Relaxed structures: R-3 Y6WO12(10-11) on P63mc BeO(11-20)

1 cell of Y6WO12(10-11) on 2 of BeO(11-20), with [1-10-1] along [1-101]; the film is strained by +4.4% and −4.3% in the plane and +0.5% along its normal. The learned potential PET-MAD placed the film on the substrate, for up to three pairs of terminations. DFT then relaxed up to 6 Å on each side of the interface, with the rest of the substrate held and the rest of the film rigid, and the same atoms of each slab alone.

The interface (48 Be, 84 O, 3 W and 18 Y atoms), relaxed in r2SCAN+rVV10:
153
Lattice="4.3662 4.657 0 -4.3662 4.657 0 0 0 48" pbc="T T F"
O 0.573 3.904 6.998
O -1.61 5.413 6.997
O 2.757 5.413 6.997
O 0.573 8.561 6.998
Be -0.107 0.61 7.178
Be -2.291 4.052 7.178
Be 2.075 4.052 7.178
Be -0.107 5.266 7.178
O 0.538 1.551 8.293
O -1.646 3.108 8.293
Be 0.002 3.09 8.261
O 2.72 3.108 8.293
Be -2.18 6.227 8.261
O 0.538 6.208 8.293
Be 2.186 6.227 8.261
Be 0.002 7.746 8.261
Be -0.005 0.772 9.666
Be -2.188 3.886 9.667
O 0.533 3.877 9.651
Be 2.179 3.886 9.667
O -1.651 5.438 9.651
Be -0.004 5.429 9.666
O 2.716 5.438 9.651
O 0.533 8.534 9.651
O 0.533 1.552 10.988
O -1.65 3.105 10.988
Be 0 3.105 10.988
O 2.716 3.105 10.988
Be -2.183 6.209 10.988
O 0.533 6.209 10.988
Be 2.183 6.209 10.988
Be 0 7.762 10.988
Be 0 0.776 12.333
Be -2.183 3.881 12.333
O 0.533 3.881 12.333
Be 2.183 3.881 12.333
O -1.65 5.433 12.333
Be 0 5.433 12.333
O 2.716 5.433 12.333
O 0.533 8.538 12.333
O 0.533 1.552 13.677
O -1.65 3.105 13.677
Be 0 3.105 13.677
O 2.716 3.105 13.677
Be -2.183 6.209 13.677
O 0.533 6.209 13.677
Be 2.183 6.209 13.677
Be 0 7.762 13.677
Be 0 0.776 15.021
Be -2.183 3.881 15.021
O 0.533 3.881 15.021
Be 2.183 3.881 15.021
O -1.65 5.433 15.021
Be 0 5.433 15.021
O 2.716 5.433 15.021
O 0.533 8.538 15.021
O 0.533 1.552 16.366
O -1.65 3.105 16.366
Be 0 3.105 16.366
O 2.716 3.105 16.366
Be -2.183 6.209 16.366
O 0.533 6.209 16.366
Be 2.183 6.209 16.366
Be 0 7.762 16.366
Be 0.004 0.776 17.722
Be -2.19 3.878 17.702
O 0.535 3.879 17.718
Be 2.182 3.874 17.719
O -1.65 5.433 17.698
Be 0.003 5.433 17.705
O 2.722 5.424 17.696
O 0.527 8.54 17.723
O -1.659 3.105 19.021
Be -2.191 6.212 19.008
O 0.54 6.212 19.038
Be 2.189 6.208 18.996
O 0.534 1.555 19.073
Be -0.003 3.107 19.079
O 2.712 3.098 19.078
Be -0.003 7.775 19.095
Be -2.214 3.888 20.399
O 0.535 3.883 20.434
O -1.65 5.428 20.372
Be -0.005 5.408 20.381
O 2.742 5.393 20.372
Be 0.016 0.797 20.495
Be 2.183 3.877 20.462
O 0.519 8.571 20.46
Be -2.292 6.377 21.418
Be 2.076 6.358 21.361
O -1.681 3.025 21.584
O 0.575 6.205 21.62
O 0.604 1.643 21.803
O 2.748 3.046 21.826
Be -0.165 3.121 21.803
Be 0.056 7.812 21.896
O -0.12 3.872 23.28
O 0.637 8.022 23.389
Y 0.512 5.904 23.793
Y 1.617 2.871 23.997
O 2.549 4.925 24.073
O -1.501 5.91 24.624
Y -2.023 3.764 24.716
O -0.284 2.104 25.386
W 3.061 5.277 25.876
O 1.398 6.361 25.859
O 0.2 8.818 26.095
O 1.977 3.623 26.244
O -1.305 4.399 26.803
Y -0.857 6.603 26.77
O 3.279 5.742 27.746
Y 0.162 3.079 27.78
Y -3.14 4.384 28.218
O -2.439 6.422 28.352
O 0.291 7.08 28.54
O -1.535 3.35 29.38
O 1.198 4.001 29.564
Y 1.913 6.029 29.683
Y -1.405 7.374 30.118
O 4.23 4.706 30.235
O 0.025 5.999 31.01
Y -0.4 3.799 31.194
O 1.212 2.076 31.618
O -1.442 1.648 31.894
W 0.151 0.557 32.098
O -2.621 4.123 32.305
O 3.458 3.692 32.577
Y 0.704 6.631 33.002
O 0.279 4.431 33.186
O 0.443 1.066 33.961
Y 1.708 3.057 34.08
Y -1.613 4.402 34.511
O -0.893 6.428 34.634
O 1.84 7.08 34.816
O 0.014 3.35 35.656
O 2.747 4.001 35.841
Y -0.904 1.372 35.96
O -2.946 4.713 36.445
Y 0.168 7.358 36.387
O 1.595 5.99 37.373
Y 1.109 3.838 37.452
O -1.639 6.804 37.862
O 0.115 1.613 38.121
W -2.716 5.19 38.311
O -1.067 4.142 38.431
O 0.626 8.31 38.751
Y 2.186 6.587 39.537
O 1.693 4.355 39.672
Y -1.12 7.554 39.932
O -2.296 5.646 40.107
Y -0.327 4.433 40.588
O 0.407 6.493 40.881
O -0.849 2.516 41.03

The strained slab of R-3 Y6WO12(10-11) alone (36 O, 3 W and 18 Y atoms), relaxed in r2SCAN+rVV10:
57
Lattice="4.3662 4.657 0 -4.3662 4.657 0 0 0 32" pbc="T T F"
O 1.151 7.928 7.091
O -0.11 3.944 7.217
Y 0.628 6.005 7.5
O 2.589 4.792 7.985
Y 1.419 2.876 8.145
O -1.387 6.08 8.438
Y -1.873 3.855 8.556
O -0.322 2.11 9.339
O 1.361 6.29 9.672
W 3.01 5.243 9.786
O 0.172 8.808 9.976
O 1.935 3.623 10.23
Y -0.81 6.598 10.645
O -1.286 4.436 10.72
O 3.237 5.73 11.647
Y 0.138 3.07 11.72
Y -3.138 4.393 12.107
O -2.448 6.423 12.259
O 0.282 7.085 12.446
O -1.543 3.355 13.286
O 1.19 4.007 13.47
Y 1.905 6.034 13.589
Y -1.413 7.379 14.024
O 4.222 4.711 14.142
O 0.016 6.005 14.916
Y -0.408 3.805 15.1
O 1.203 2.082 15.524
O -1.45 1.653 15.801
W 0.143 0.562 16.004
O -2.63 4.128 16.211
O 3.449 3.698 16.483
Y 0.695 6.636 16.908
O 0.271 4.436 17.093
O 0.434 1.071 17.867
Y 1.7 3.062 17.986
Y -1.622 4.407 18.418
O -0.902 6.433 18.54
O 1.831 7.085 18.723
O 0.005 3.355 19.562
O 2.739 4.007 19.747
Y -0.913 1.377 19.866
Y 0.159 7.363 20.294
O -2.955 4.718 20.351
O 1.586 5.995 21.279
Y 1.101 3.843 21.358
O -1.648 6.81 21.768
O 0.106 1.618 22.027
W -2.725 5.196 22.218
O -1.075 4.147 22.337
O 0.617 8.316 22.657
Y 2.177 6.592 23.443
O 1.685 4.361 23.578
Y -1.129 7.56 23.838
O -2.305 5.651 24.013
Y -0.336 4.438 24.494
O 0.398 6.499 24.787
O -0.857 2.521 24.936

The interface (48 Be, 84 O, 3 W and 18 Y atoms), relaxed in r2SCAN+rVV10:
153
Lattice="4.3662 4.657 0 -4.3662 4.657 0 0 0 48" pbc="T T F"
O 0.573 3.904 6.717
O -1.61 5.413 6.717
O 2.757 5.413 6.717
O 0.573 8.561 6.717
Be -0.107 0.61 6.898
Be -2.291 4.052 6.898
Be 2.075 4.052 6.898
Be -0.107 5.266 6.898
O 0.538 1.551 8.013
O -1.646 3.108 8.012
Be 0.002 3.09 7.98
O 2.72 3.108 8.012
Be -2.18 6.227 7.981
O 0.538 6.208 8.013
Be 2.186 6.227 7.981
Be 0.002 7.746 7.98
Be -0.005 0.772 9.386
Be -2.188 3.886 9.386
O 0.533 3.877 9.37
Be 2.179 3.886 9.386
O -1.651 5.438 9.37
Be -0.004 5.429 9.386
O 2.716 5.438 9.37
O 0.533 8.534 9.37
O 0.533 1.552 10.708
O -1.65 3.105 10.708
Be 0 3.105 10.708
O 2.716 3.105 10.708
Be -2.183 6.209 10.708
O 0.533 6.209 10.708
Be 2.183 6.209 10.708
Be 0 7.762 10.708
Be 0 0.776 12.052
Be -2.183 3.881 12.052
O 0.533 3.881 12.052
Be 2.183 3.881 12.052
O -1.65 5.433 12.052
Be 0 5.433 12.052
O 2.716 5.433 12.052
O 0.533 8.538 12.052
O 0.533 1.552 13.397
O -1.65 3.105 13.397
Be 0 3.105 13.397
O 2.716 3.105 13.397
Be -2.183 6.209 13.397
O 0.533 6.209 13.397
Be 2.183 6.209 13.397
Be 0 7.762 13.397
Be 0 0.776 14.741
Be -2.183 3.881 14.741
O 0.533 3.881 14.741
Be 2.183 3.881 14.741
O -1.65 5.433 14.741
Be 0 5.433 14.741
O 2.716 5.433 14.741
O 0.533 8.538 14.741
O 0.533 1.552 16.085
O -1.65 3.105 16.085
Be 0 3.105 16.085
O 2.716 3.105 16.085
Be -2.183 6.209 16.085
O 0.533 6.209 16.085
Be 2.183 6.209 16.085
Be 0 7.762 16.085
Be 0.006 0.773 17.433
Be -2.191 3.879 17.434
O 0.537 3.884 17.421
Be 2.19 3.874 17.437
O -1.649 5.43 17.423
Be 0.002 5.439 17.431
O 2.723 5.427 17.42
O 0.532 8.54 17.437
Be -0.002 3.116 18.744
Be -2.18 6.21 18.744
Be 2.179 6.203 18.724
O 0.535 1.562 18.775
O -1.653 3.098 18.776
O 2.719 3.101 18.781
O 0.539 6.216 18.757
Be 0.006 7.771 18.817
Be 0.005 0.757 20.142
O 0.54 3.911 20.103
O -1.652 5.404 20.105
O 2.72 5.414 20.123
Be -2.204 3.893 20.169
Be 2.199 3.862 20.182
Be -0.009 5.474 20.169
O 0.542 8.571 20.161
Be 1.974 6.41 21.084
Be -0.077 3.02 21.204
Be -2.266 6.303 21.216
O 0.561 1.62 21.448
O -1.584 3.012 21.446
O 2.709 3.014 21.448
O 0.542 6.286 21.383
Be -0.015 7.776 21.672
O 0.164 8.496 23.092
Y -0.884 1.195 23.369
O 1.778 4.619 23.751
O -1.116 5.281 23.864
Y -1.744 7.337 23.894
O 0.754 1.628 24.718
O -1.957 2.189 24.992
Y -2.642 4.227 24.955
Y 0.628 5.495 25.356
O -0.545 7.519 25.71
O -0.801 4.218 26.397
Y -0.372 2.022 26.636
O 2.405 4.95 27.011
O -3.702 4.542 27.306
W -0.898 8.109 27.562
O 1.84 2.365 27.704
O 0.106 6.592 28.095
Y -1.483 4.872 28.398
O -1.067 2.663 28.608
O 3.136 3.955 29.383
Y 1.87 5.946 29.502
Y 0.826 2.634 29.933
O 0.106 4.66 30.055
O -2.627 5.312 30.238
O -0.801 1.582 31.078
O 0.832 6.891 31.262
Y 0.117 8.918 31.381
Y -0.931 5.606 31.816
O 2.166 2.938 31.933
O -2.361 4.232 32.708
Y 2.43 6.689 32.892
O 0.818 4.966 33.316
O 3.472 4.537 33.593
W 1.879 3.447 33.796
O 0.286 2.355 34.003
O -1.428 6.582 34.275
Y -3.04 4.863 34.7
O 1.751 7.32 34.884
O 1.587 3.955 35.659
Y 0.322 5.946 35.778
Y -0.782 2.544 36.187
O -1.399 4.608 36.312
O 0.191 0.59 36.508
O 1.94 6.24 37.36
O -0.761 6.874 37.622
Y 2.863 4.265 37.674
Y -2.409 5.445 38.045
O 0.768 2.813 38.141
O -4.054 4.413 39.069
Y 0.725 6.76 39.468
O -0.769 4.951 39.686
O -1.39 2.43 39.815
W 0.193 3.358 39.811
O 1.806 4.529 39.892
Y 3.831 4.883 40.942
O 0.794 2.264 41.106
O 0.089 7.65 41.308

The strained slab of R-3 Y6WO12(10-11) alone (36 O, 3 W and 18 Y atoms), relaxed in r2SCAN+rVV10:
57
Lattice="4.3662 4.657 0 -4.3662 4.657 0 0 0 32" pbc="T T F"
Y -0.905 1.249 7.04
O 0.122 8.697 7.013
O 1.791 4.616 7.268
O -1.077 5.271 7.54
Y -1.598 7.357 7.551
O 0.791 1.766 8.376
O -1.988 2.195 8.651
Y -2.664 4.295 8.662
Y 0.659 5.409 8.996
O -0.587 7.388 9.445
O -0.787 4.212 10.093
Y -0.375 2.021 10.311
O 2.409 4.922 10.658
O -3.715 4.529 10.936
W -0.907 8.077 11.252
O 1.828 2.348 11.413
O 0.11 6.599 11.832
Y -1.479 4.858 12.091
O -1.069 2.649 12.294
O 3.133 3.941 13.069
Y 1.868 5.931 13.188
Y 0.824 2.62 13.62
O 0.103 4.646 13.742
O -2.629 5.298 13.925
O -0.804 1.568 14.764
O 0.829 6.876 14.949
Y 0.114 8.904 15.068
Y -0.934 5.592 15.503
O 2.164 2.924 15.62
O -2.363 4.218 16.394
Y 2.428 6.674 16.578
O 0.816 4.952 17.002
O 3.47 4.523 17.279
W 1.876 3.432 17.482
O 0.283 2.341 17.689
O -1.43 6.567 17.961
Y -3.042 4.849 18.386
O 1.749 7.306 18.571
O 1.585 3.941 19.346
Y 0.319 5.931 19.465
Y -0.784 2.53 19.873
O -1.401 4.593 19.999
O 0.189 0.575 20.194
O 1.937 6.226 21.047
O -0.764 6.859 21.308
Y 2.861 4.251 21.361
Y -2.411 5.431 21.731
O 0.766 2.798 21.827
O -4.056 4.398 22.756
Y 0.722 6.745 23.154
O -0.771 4.936 23.372
O -1.392 2.415 23.502
W 0.19 3.344 23.497
O 1.803 4.514 23.578
Y 3.828 4.868 24.628
O 0.792 2.25 24.792
O 0.086 7.635 24.994

The interface (48 Be, 84 O, 3 W and 18 Y atoms), relaxed in r2SCAN+rVV10:
153
Lattice="4.3662 4.657 0 -4.3662 4.657 0 0 0 48" pbc="T T F"
O 0.573 3.904 6.806
O -1.61 5.413 6.806
O 2.757 5.413 6.806
O 0.573 8.561 6.806
Be -0.107 0.61 6.987
Be -2.291 4.052 6.987
Be 2.075 4.052 6.987
Be -0.107 5.266 6.987
O 0.538 1.551 8.102
O -1.646 3.108 8.101
Be 0.002 3.09 8.069
O 2.72 3.108 8.101
Be -2.18 6.227 8.07
O 0.538 6.208 8.102
Be 2.186 6.227 8.07
Be 0.002 7.746 8.069
Be -0.005 0.772 9.475
Be -2.188 3.886 9.475
O 0.533 3.877 9.459
Be 2.179 3.886 9.475
O -1.651 5.438 9.459
Be -0.004 5.429 9.475
O 2.716 5.438 9.459
O 0.533 8.534 9.459
O 0.533 1.552 10.797
O -1.65 3.105 10.797
Be 0 3.105 10.797
O 2.716 3.105 10.797
Be -2.183 6.209 10.797
O 0.533 6.209 10.797
Be 2.183 6.209 10.797
Be 0 7.762 10.797
Be 0 0.776 12.141
Be -2.183 3.881 12.141
O 0.533 3.881 12.141
Be 2.183 3.881 12.141
O -1.65 5.433 12.141
Be 0 5.433 12.141
O 2.716 5.433 12.141
O 0.533 8.538 12.141
O 0.533 1.552 13.485
O -1.65 3.105 13.485
Be 0 3.105 13.485
O 2.716 3.105 13.485
Be -2.183 6.209 13.485
O 0.533 6.209 13.485
Be 2.183 6.209 13.485
Be 0 7.762 13.485
Be 0 0.776 14.83
Be -2.183 3.881 14.83
O 0.533 3.881 14.83
Be 2.183 3.881 14.83
O -1.65 5.433 14.83
Be 0 5.433 14.83
O 2.716 5.433 14.83
O 0.533 8.538 14.83
O 0.533 1.552 16.174
O -1.65 3.105 16.174
Be 0 3.105 16.174
O 2.716 3.105 16.174
Be -2.183 6.209 16.174
O 0.533 6.209 16.174
Be 2.183 6.209 16.174
Be 0 7.762 16.174
Be -0.009 0.778 17.522
Be -2.183 3.876 17.523
O 0.536 3.883 17.512
Be 2.186 3.889 17.517
O -1.648 5.43 17.508
Be 0.006 5.438 17.517
O 2.715 5.436 17.526
O 0.534 8.541 17.518
Be -0.007 3.103 18.824
Be -2.19 6.205 18.82
Be 0.003 7.759 18.84
O 0.53 1.552 18.862
O -1.65 3.11 18.87
O 2.715 3.107 18.863
O 0.533 6.21 18.852
Be 2.187 6.21 18.905
O 0.533 3.881 20.209
Be 2.187 3.942 20.212
O -1.649 5.426 20.184
Be 0.023 5.435 20.241
O 2.728 5.438 20.246
O 0.526 8.545 20.229
Be -0.028 0.759 20.264
Be -2.195 3.868 20.269
Be -0.194 2.921 21.242
Be -2.279 6.353 21.246
Be -0.082 7.582 21.323
O 0.601 1.634 21.528
O 2.741 3.086 21.52
O 0.528 6.228 21.495
O -1.643 3.125 21.562
Be 2.088 6.293 21.811
O 2.461 5.593 23.18
Y 1.862 3.595 23.594
O -0.926 6.514 23.968
O 1.019 1.419 24.636
O -0.188 3.982 24.67
W -1.762 5.164 24.847
O -2.743 3.555 24.96
Y -1.253 1.777 25.112
O 2.688 4.208 25.48
Y -0.092 7.672 26.436
O -1.317 5.597 26.551
Y 0.872 4.221 26.879
O 1.561 6.272 26.941
O -0.094 2.239 27.15
O 2.505 3.216 28.018
O -3.475 3.863 28.221
Y -2.849 5.921 28.369
Y -1.738 2.534 28.757
O -0.47 4.523 28.874
O -0.309 1.16 29.648
Y -0.733 8.274 29.832
O 0.878 6.551 30.256
O -1.775 6.122 30.533
W -0.182 5.032 30.736
O 1.411 3.94 30.943
O -1.242 3.51 31.215
Y 0.37 1.791 31.64
O -0.054 8.905 31.825
O 0.109 5.54 32.599
Y 1.375 7.531 32.718
Y 2.419 4.219 33.15
O -1.227 1.588 33.272
O 1.506 2.24 33.455
O -0.32 7.824 34.295
O -1.953 3.819 34.479
Y -1.238 5.846 34.598
Y -0.19 2.534 35.033
O 1.079 4.523 35.15
O -3.126 5.817 35.925
Y 0.815 8.274 36.109
O 2.415 6.525 36.393
O -0.233 6.118 36.794
W 1.401 5.048 36.975
O 2.958 3.937 37.271
O 0.346 3.546 37.553
Y -2.435 6.439 37.91
O -2.85 4.256 38.114
O 1.714 5.714 38.779
Y -1.407 3.054 39.213
O 0.308 1.611 39.569
Y -0.368 8.826 39.553
O -1.282 6.702 39.849
Y 0.709 5.765 40.688
O 1.227 7.847 40.66
O -0.278 3.856 40.94
Y 1.393 2.558 41.188
O 2.426 4.426 41.214

The strained slab of R-3 Y6WO12(10-11) alone (36 O, 3 W and 18 Y atoms), relaxed in r2SCAN+rVV10:
57
Lattice="4.3662 4.657 0 -4.3662 4.657 0 0 0 32" pbc="T T F"
O 2.393 5.504 7.025
O -1.273 6.243 7.228
Y 1.767 3.621 7.359
O -0.252 3.959 8.423
O 0.908 1.393 8.515
W -1.873 5.136 8.512
O -2.825 3.534 8.642
Y -1.337 1.732 8.856
O 2.616 4.079 9.247
O -1.299 5.675 10.18
Y -0.108 7.705 10.27
Y 0.805 4.22 10.629
O 1.536 6.272 10.698
O -0.125 2.246 10.954
O 2.489 3.242 11.807
O -3.468 3.881 12.009
Y -2.855 5.946 12.125
Y -1.744 2.545 12.537
O -0.475 4.534 12.655
O -0.314 1.171 13.429
Y -0.739 8.284 13.613
O 0.873 6.562 14.037
O -1.781 6.133 14.313
W -0.188 5.042 14.517
O 1.406 3.951 14.724
O -1.248 3.521 14.996
Y 0.365 1.802 15.421
O -0.06 8.916 15.605
O 0.104 5.551 16.38
Y 1.369 7.542 16.499
Y 2.414 4.23 16.93
O -1.232 1.599 17.053
O 1.501 2.251 17.235
O -0.325 7.835 18.075
O -1.958 3.829 18.26
Y -1.243 5.857 18.378
Y -0.195 2.545 18.814
O 1.074 4.534 18.931
O -3.132 5.828 19.705
Y 0.81 8.284 19.889
O 2.41 6.536 20.173
O -0.238 6.129 20.574
W 1.395 5.058 20.756
O 2.953 3.948 21.052
O 0.34 3.557 21.334
Y -2.44 6.45 21.691
O -2.855 4.266 21.895
O 1.708 5.724 22.559
Y -1.413 3.065 22.993
O 0.302 1.622 23.35
Y -0.374 8.837 23.334
O -1.287 6.713 23.63
O 1.222 7.857 24.44
Y 0.704 5.776 24.469
O -0.283 3.867 24.721
Y 1.387 2.569 24.969
O 2.42 4.437 24.994
